Relaxed structures from a DFT study of SiFI adsorbed on Ni/Si-terminated NiSi(111)

They can include metastable forms and reference structures, such as a clean host or a free molecule. Learned potentials proposed many of the starting structures, and made any amorphous part.

A slab (FINi42Si49), relaxed in rev-vdW-DF2 with the first 51 atoms held:
93
Lattice="12.2077 0 0 -3.6401 9.4845 0 0 0 25" pbc="T T F"
Si 10.925 0.632 6
Si 5.643 3.794 6
Si 0.36 6.955 6
Ni 10.224 2.833 6.214
Ni 4.942 5.995 6.214
Ni -0.341 9.156 6.214
Si 5.426 0.475 6.349
Si 0.144 3.637 6.349
Si 7.069 6.798 6.349
Si 1.746 1.488 6.425
Si 8.671 4.65 6.425
Si 3.389 7.811 6.425
Ni 3.874 2.291 6.56
Ni -1.409 5.453 6.56
Ni 5.516 8.614 6.56
Si 8.455 1.331 6.774
Si 3.172 4.492 6.774
Si -2.11 7.654 6.774
Ni 6.365 2.25 7.511
Ni 1.083 5.412 7.511
Ni 8.008 8.573 7.511
Ni -0.119 1.743 7.78
Ni 6.806 4.905 7.78
Ni 1.523 8.066 7.78
Si 9.998 2.662 8.517
Si 4.716 5.824 8.517
Si -0.567 8.985 8.517
Ni 2.372 1.702 8.731
Ni 9.297 4.863 8.731
Ni 4.015 8.025 8.731
Si 6.102 0.357 8.942
Si 4.499 2.505 8.866
Si 0.82 3.518 8.942
Si -0.783 5.667 8.866
Si 7.745 6.68 8.942
Si 6.142 8.828 8.866
Ni 8.229 1.16 9.077
Ni 2.947 4.321 9.077
Ni -2.336 7.483 9.077
Si 0.603 0.2 9.291
Si 7.528 3.361 9.291
Si 2.246 6.522 9.291
Ni 10.721 1.119 10.028
Ni 5.438 4.28 10.028
Ni 0.156 7.441 10.028
Ni 4.236 0.612 10.296
Ni -1.046 3.773 10.296
Ni 5.879 6.934 10.296
Si 2.147 1.531 11.033
Si 9.072 4.692 11.033
Si 3.789 7.854 11.033
Ni 8.375 6.88 11.227
Ni 6.71 0.551 11.266
Si 8.861 1.3 11.415
Si 5.217 2.385 11.403
Ni 1.408 3.744 11.409
Si 3.584 4.495 11.395
Si -0.115 5.564 11.438
Si -1.704 7.669 11.429
Si 6.824 8.684 11.479
Ni 0.393 0.021 11.627
Ni 7.335 3.155 11.561
Ni 2.043 6.314 11.557
Si -0.306 2.211 11.797
Si 6.629 5.381 11.781
Si 1.322 8.523 11.767
Ni 9.749 3.105 12.503
Ni 4.497 6.27 12.561
Ni -0.82 9.44 12.602
Ni 3.343 2.55 12.708
Ni 4.928 8.881 12.845
Ni -1.957 5.738 12.863
Ni 5.786 2.486 13.62
Si 8.208 6.551 13.623
Si 6.552 0.234 13.654
Ni 0.522 5.678 13.668
Ni 7.354 8.754 13.702
Ni 11.502 1.678 13.937
Si 7.904 3.221 13.907
Si -0.85 3.917 13.947
Si 2.64 6.565 13.875
Si 1.931 3.926 14.028
Si 4.325 4.309 13.974
Ni 6.463 4.99 13.977
Si -1.074 7.509 14.028
Ni 1.097 8.202 13.959
Si 9.353 1.165 14.09
Si -2.726 9.451 14.052
Si 4.21 0.962 14.183
Si 5.841 7.182 14.273
Si 1.038 2.143 15.285
I 3.594 1.214 16.652
F 0.554 2.34 16.819

A slab (FINi42Si49), relaxed in rev-vdW-DF2 with the first 51 atoms held:
93
Lattice="12.2077 0 0 -3.6401 9.4845 0 0 0 25" pbc="T T F"
Si 10.925 0.632 6
Si 5.643 3.794 6
Si 0.36 6.955 6
Ni 10.224 2.833 6.214
Ni 4.942 5.995 6.214
Ni -0.341 9.156 6.214
Si 5.426 0.475 6.349
Si 0.144 3.637 6.349
Si 7.069 6.798 6.349
Si 1.746 1.488 6.425
Si 8.671 4.65 6.425
Si 3.389 7.811 6.425
Ni 3.874 2.291 6.56
Ni -1.409 5.453 6.56
Ni 5.516 8.614 6.56
Si 8.455 1.331 6.774
Si 3.172 4.492 6.774
Si -2.11 7.654 6.774
Ni 6.365 2.25 7.511
Ni 1.083 5.412 7.511
Ni 8.008 8.573 7.511
Ni -0.119 1.743 7.78
Ni 6.806 4.905 7.78
Ni 1.523 8.066 7.78
Si 9.998 2.662 8.517
Si 4.716 5.824 8.517
Si -0.567 8.985 8.517
Ni 2.372 1.702 8.731
Ni 9.297 4.863 8.731
Ni 4.015 8.025 8.731
Si 6.102 0.357 8.942
Si 4.499 2.505 8.866
Si 0.82 3.518 8.942
Si -0.783 5.667 8.866
Si 7.745 6.68 8.942
Si 6.142 8.828 8.866
Ni 8.229 1.16 9.077
Ni 2.947 4.321 9.077
Ni -2.336 7.483 9.077
Si 0.603 0.2 9.291
Si 7.528 3.361 9.291
Si 2.246 6.522 9.291
Ni 10.721 1.119 10.028
Ni 5.438 4.28 10.028
Ni 0.156 7.441 10.028
Ni 4.236 0.612 10.296
Ni -1.046 3.773 10.296
Ni 5.879 6.934 10.296
Si 2.147 1.531 11.033
Si 9.072 4.692 11.033
Si 3.789 7.854 11.033
Ni 6.732 0.559 11.22
Ni 1.436 3.727 11.234
Ni 8.357 6.885 11.257
Si 8.868 1.354 11.416
Si 3.567 4.5 11.401
Si -1.707 7.658 11.416
Si 5.178 2.365 11.471
Si -0.098 5.529 11.507
Si 6.815 8.7 11.469
Ni 0.379 0.006 11.583
Ni 7.313 3.166 11.571
Ni 2.038 6.353 11.606
Si -0.314 2.23 11.794
Si 6.615 5.382 11.779
Si 1.322 8.56 11.784
Ni 4.48 6.276 12.535
Ni -0.813 9.453 12.536
Ni 9.778 3.147 12.551
Ni 3.291 2.585 12.834
Ni 4.924 8.936 12.818
Ni -1.984 5.775 12.873
Si 6.569 0.285 13.639
Si 1.302 3.466 13.637
Ni 5.736 2.506 13.692
Ni 0.487 5.699 13.748
Si 8.178 6.604 13.665
Ni 7.356 8.837 13.704
Si 0.926 0.033 13.938
Si 7.866 3.172 13.935
Si 9.507 1.224 14.025
Ni -0.489 1.866 13.986
Si 4.223 4.355 13.957
Ni 6.427 5.006 13.958
Si -1.076 7.561 14.049
Ni 1.109 8.194 13.951
Si 2.631 6.429 14.097
Si 4.199 0.902 14.223
Si -1.05 4.077 14.233
Si 5.791 7.252 14.238
Si 4.101 7.12 15.892
F 4.245 6.038 17.084
I 3.725 9.284 17.084

A slab (FINi42Si49), relaxed in rev-vdW-DF2 with the first 51 atoms held:
93
Lattice="12.2077 0 0 -3.6401 9.4845 0 0 0 25" pbc="T T F"
Si 10.925 0.632 6
Si 5.643 3.794 6
Si 0.36 6.955 6
Ni 10.224 2.833 6.214
Ni 4.942 5.995 6.214
Ni -0.341 9.156 6.214
Si 5.426 0.475 6.349
Si 0.144 3.637 6.349
Si 7.069 6.798 6.349
Si 1.746 1.488 6.425
Si 8.671 4.65 6.425
Si 3.389 7.811 6.425
Ni 3.874 2.291 6.56
Ni -1.409 5.453 6.56
Ni 5.516 8.614 6.56
Si 8.455 1.331 6.774
Si 3.172 4.492 6.774
Si -2.11 7.654 6.774
Ni 6.365 2.25 7.511
Ni 1.083 5.412 7.511
Ni 8.008 8.573 7.511
Ni -0.119 1.743 7.78
Ni 6.806 4.905 7.78
Ni 1.523 8.066 7.78
Si 9.998 2.662 8.517
Si 4.716 5.824 8.517
Si -0.567 8.985 8.517
Ni 2.372 1.702 8.731
Ni 9.297 4.863 8.731
Ni 4.015 8.025 8.731
Si 6.102 0.357 8.942
Si 4.499 2.505 8.866
Si 0.82 3.518 8.942
Si -0.783 5.667 8.866
Si 7.745 6.68 8.942
Si 6.142 8.828 8.866
Ni 8.229 1.16 9.077
Ni 2.947 4.321 9.077
Ni -2.336 7.483 9.077
Si 0.603 0.2 9.291
Si 7.528 3.361 9.291
Si 2.246 6.522 9.291
Ni 10.721 1.119 10.028
Ni 5.438 4.28 10.028
Ni 0.156 7.441 10.028
Ni 4.236 0.612 10.296
Ni -1.046 3.773 10.296
Ni 5.879 6.934 10.296
Si 2.147 1.531 11.033
Si 9.072 4.692 11.033
Si 3.789 7.854 11.033
Ni 6.732 0.555 11.204
Ni 1.441 3.726 11.22
Ni 8.354 6.894 11.273
Si 8.861 1.359 11.406
Si 3.582 4.51 11.401
Si -1.706 7.675 11.412
Si 6.808 8.711 11.45
Si 5.187 2.365 11.463
Si -0.105 5.536 11.469
Ni 0.379 0.013 11.58
Ni 7.312 3.168 11.579
Ni 2.036 6.346 11.624
Si -0.318 2.232 11.788
Si 6.612 5.381 11.785
Si 1.319 8.549 11.834
Ni 9.781 3.147 12.541
Ni -0.804 9.466 12.543
Ni 4.477 6.285 12.577
Ni 3.289 2.592 12.791
Ni 4.915 8.959 12.806
Ni -1.988 5.783 12.862
Si 6.56 0.33 13.602
Si 1.267 3.441 13.603
Ni 5.76 2.53 13.705
Ni 0.418 5.683 13.692
Si 8.183 6.593 13.675
Ni 7.363 8.839 13.674
Si 0.923 0.05 13.93
Si 7.891 3.232 13.937
Si 9.504 1.24 14.023
Ni -0.499 1.87 13.983
Si 4.292 4.284 14.033
Ni 6.437 5.037 13.979
Si 2.613 5.947 14.004
Si -1.093 7.587 14.034
Ni 1.045 8.352 14.096
Si 4.151 1.024 14.243
Si 5.791 7.289 14.189
Si -1.104 4.071 14.258
Si 2.304 7.503 15.686
I 4.779 7.907 16.659
F 1.689 7.048 17.111

A slab (FINi42Si49), relaxed in rev-vdW-DF2 with the first 51 atoms held:
93
Lattice="12.2077 0 0 -3.6401 9.4845 0 0 0 25" pbc="T T F"
Si 10.925 0.632 6
Si 5.643 3.794 6
Si 0.36 6.955 6
Ni 10.224 2.833 6.214
Ni 4.942 5.995 6.214
Ni -0.341 9.156 6.214
Si 5.426 0.475 6.349
Si 0.144 3.637 6.349
Si 7.069 6.798 6.349
Si 1.746 1.488 6.425
Si 8.671 4.65 6.425
Si 3.389 7.811 6.425
Ni 3.874 2.291 6.56
Ni -1.409 5.453 6.56
Ni 5.516 8.614 6.56
Si 8.455 1.331 6.774
Si 3.172 4.492 6.774
Si -2.11 7.654 6.774
Ni 6.365 2.25 7.511
Ni 1.083 5.412 7.511
Ni 8.008 8.573 7.511
Ni -0.119 1.743 7.78
Ni 6.806 4.905 7.78
Ni 1.523 8.066 7.78
Si 9.998 2.662 8.517
Si 4.716 5.824 8.517
Si -0.567 8.985 8.517
Ni 2.372 1.702 8.731
Ni 9.297 4.863 8.731
Ni 4.015 8.025 8.731
Si 6.102 0.357 8.942
Si 4.499 2.505 8.866
Si 0.82 3.518 8.942
Si -0.783 5.667 8.866
Si 7.745 6.68 8.942
Si 6.142 8.828 8.866
Ni 8.229 1.16 9.077
Ni 2.947 4.321 9.077
Ni -2.336 7.483 9.077
Si 0.603 0.2 9.291
Si 7.528 3.361 9.291
Si 2.246 6.522 9.291
Ni 10.721 1.119 10.028
Ni 5.438 4.28 10.028
Ni 0.156 7.441 10.028
Ni 4.236 0.612 10.296
Ni -1.046 3.773 10.296
Ni 5.879 6.934 10.296
Si 2.147 1.531 11.033
Si 9.072 4.692 11.033
Si 3.789 7.854 11.033
Ni 6.733 0.559 11.217
Ni 1.435 3.728 11.236
Ni 8.355 6.887 11.261
Si 8.869 1.356 11.416
Si 3.565 4.503 11.396
Si -1.708 7.66 11.417
Si 5.177 2.365 11.47
Si -0.102 5.529 11.503
Si 6.812 8.701 11.472
Ni 0.378 0.008 11.585
Ni 7.312 3.165 11.57
Ni 2.035 6.355 11.605
Si -0.314 2.23 11.795
Si 6.615 5.383 11.777
Si 1.317 8.562 11.79
Ni 4.477 6.276 12.542
Ni -0.813 9.456 12.54
Ni 9.777 3.148 12.552
Ni 3.289 2.584 12.834
Ni 4.922 8.939 12.823
Ni -1.988 5.776 12.874
Si 6.553 0.288 13.607
Si 1.303 3.475 13.642
Ni 5.737 2.508 13.691
Ni 0.474 5.701 13.743
Si 8.171 6.602 13.67
Ni 7.354 8.836 13.707
Si 0.924 0.032 13.94
Si 7.865 3.186 13.936
Si 4.223 4.347 13.947
Si 9.512 1.23 14.019
Ni -0.485 1.868 13.988
Ni 6.421 5.011 13.955
Si -1.079 7.563 14.05
Ni 1.107 8.203 13.964
Si 2.611 6.424 14.069
Si 4.194 0.91 14.235
Si -1.055 4.077 14.237
Si 5.78 7.259 14.249
Si 4.059 7.095 15.872
F 3.723 8.465 16.666
I 4.206 5.346 17.634
